Relaxed surfaces of PdAu3Re4N8 (P63/mmc)

Miller indices refer to the conventional cell with roughly a = 5.7 Å, c = 13.0 Å. A slab's termination, or an adsorbate's site, needn't be the most stable one. Unless it was free, the lattice is the bulk crystal's, which may come from another functional.

A (0001) slab with N8Re4 beyond the crystal's formula (Au6N24Pd2Re12), relaxed in PBEsol:
44
Lattice="5.674 0 0 -2.837 4.9138 0 0 0 30.0534" pbc="T T F"
N 0 0 7.344
N -1.418 2.457 7.348
N 1.418 2.457 7.348
N 0 4.913 7.348
Re 1.416 0.817 8.497
Re 4.258 0.817 8.497
Re 0 3.276 8.491
Re 2.837 3.279 8.497
N -1.416 2.458 9.738
N 1.416 2.458 9.738
N 0 4.911 9.738
N 0 0 9.751
Pd 0 0 11.761
Au 2.837 0 11.762
Au -1.418 2.457 11.762
Au 1.418 2.457 11.762
N 0 0 13.793
N 2.837 0.002 13.809
N 1.42 2.456 13.809
N 4.254 2.456 13.809
Re 0 1.632 15.027
Re 2.837 1.638 15.027
Re -1.424 4.098 15.027
Re 1.424 4.098 15.027
N 2.837 0.002 16.245
N 1.42 2.456 16.245
N 4.254 2.456 16.245
N 0 0 16.261
Pd 0 0 18.292
Au 2.837 0 18.291
Au -1.418 2.457 18.291
Au 1.418 2.457 18.291
N 0 0 20.302
N -1.416 2.458 20.315
N 1.416 2.458 20.315
N 0 4.911 20.315
Re 1.416 0.817 21.557
Re 4.258 0.817 21.557
Re 0 3.276 21.562
Re 2.837 3.279 21.557
N 0 0 22.709
N -1.418 2.457 22.705
N 1.418 2.457 22.705
N 0 4.913 22.705

A (0001) slab with N14Re8 beyond the crystal's formula (Au12N46Pd4Re24), relaxed in PBEsol:
86
Lattice="5.674 0 0 0 9.8276 0 0 0 30.0534" pbc="T T F"
N 1.415 2.458 7.333
N 4.253 2.453 7.343
N 2.857 9.789 7.344
N 5.652 9.789 7.341
N 2.845 4.96 7.362
N 5.659 4.959 7.366
N 1.417 7.368 7.368
Re 1.414 0.812 8.487
Re 4.256 0.802 8.518
Re 2.834 3.276 8.49
Re 5.671 3.274 8.484
Re 4.248 5.723 8.487
Re 1.418 5.751 8.55
Re 0.003 8.204 8.488
Re 2.828 8.199 8.485
N 1.413 2.453 9.727
N 4.256 2.457 9.733
N 5.66 4.91 9.748
N 4.251 7.375 9.681
N 2.829 9.814 9.743
N 2.842 4.913 9.763
N 1.418 7.395 9.759
N 0.005 9.817 9.758
Au 4.253 7.37 11.735
Au 1.416 2.455 11.757
Au 4.253 2.456 11.76
Pd 2.838 4.914 11.765
Au 5.668 4.913 11.768
Au 1.416 7.375 11.774
Au 2.835 9.824 11.767
Pd 5.673 9.821 11.765
N 2.835 0.001 13.81
N 1.418 2.455 13.807
N 4.251 2.454 13.808
N 2.835 4.913 13.794
N 5.671 4.914 13.81
N 1.414 7.369 13.812
N 4.255 7.368 13.802
N 5.671 9.826 13.794
Re 2.834 1.637 15.027
Re 5.672 1.631 15.027
Re 1.422 4.096 15.027
Re 4.248 4.096 15.027
Re 2.837 6.545 15.027
Re 5.669 6.551 15.027
Re 1.411 9.011 15.027
Re 4.258 9.007 15.027
N 2.835 0.001 16.243
N 1.418 2.455 16.247
N 4.251 2.454 16.245
N 5.671 4.914 16.243
N 1.414 7.369 16.241
N 2.835 4.913 16.259
N 4.255 7.368 16.251
N 5.671 9.826 16.26
Au 1.416 2.455 18.296
Au 4.253 2.456 18.293
Pd 2.838 4.914 18.288
Au 5.668 4.913 18.286
Au 1.416 7.375 18.279
Au 4.253 7.37 18.319
Au 2.835 9.824 18.287
Pd 5.673 9.821 18.288
N 1.413 2.453 20.326
N 4.256 2.457 20.321
N 2.842 4.913 20.291
N 5.66 4.91 20.305
N 1.418 7.395 20.294
N 0.005 9.817 20.296
N 2.829 9.814 20.31
N 4.251 7.375 20.373
Re 4.256 0.802 21.536
Re 1.418 5.751 21.503
Re 1.414 0.812 21.566
Re 2.834 3.276 21.564
Re 5.671 3.274 21.569
Re 4.248 5.723 21.567
Re 0.003 8.204 21.566
Re 2.828 8.199 21.568
N 1.415 2.458 22.72
N 4.253 2.453 22.711
N 2.845 4.96 22.691
N 5.659 4.959 22.687
N 1.417 7.368 22.685
N 2.857 9.789 22.71
N 5.652 9.789 22.712

A (0001) slab with N6Re4 beyond the crystal's formula (Au6N22Pd2Re12), relaxed in PBEsol:
42
Lattice="5.674 0 0 -2.837 4.9138 0 0 0 30.0534" pbc="T T F"
N 1.428 2.462 7.362
N 4.246 2.462 7.362
N 2.837 4.9 7.358
Re 1.405 0.82 8.479
Re 4.269 0.82 8.479
Re 0 3.262 8.478
Re 2.837 3.277 8.56
N 0 4.909 9.67
N 0 0.018 9.769
N -1.4 2.445 9.754
N 1.4 2.445 9.754
Au 0 4.912 11.73
Pd 0 0.008 11.772
Au -1.416 2.455 11.772
Au 1.416 2.455 11.772
N 2.837 0 13.801
N 1.42 2.454 13.812
N 4.254 2.454 13.812
N 2.837 4.912 13.795
Re 0 1.63 15.027
Re 2.837 1.633 15.027
Re -1.422 4.098 15.027
Re 1.422 4.098 15.027
N 1.42 2.454 16.242
N 4.254 2.454 16.242
N 2.837 0 16.252
N 2.837 4.912 16.258
Pd 0 0.008 18.282
Au -1.416 2.455 18.281
Au 1.416 2.455 18.281
Au 0 4.912 18.324
N 0 0.018 20.284
N -1.4 2.445 20.3
N 1.4 2.445 20.3
N 0 4.909 20.384
Re 2.837 3.277 21.494
Re 1.405 0.82 21.574
Re 4.269 0.82 21.574
Re 0 3.262 21.576
N 1.428 2.462 22.692
N 4.246 2.462 22.692
N 2.837 4.9 22.695
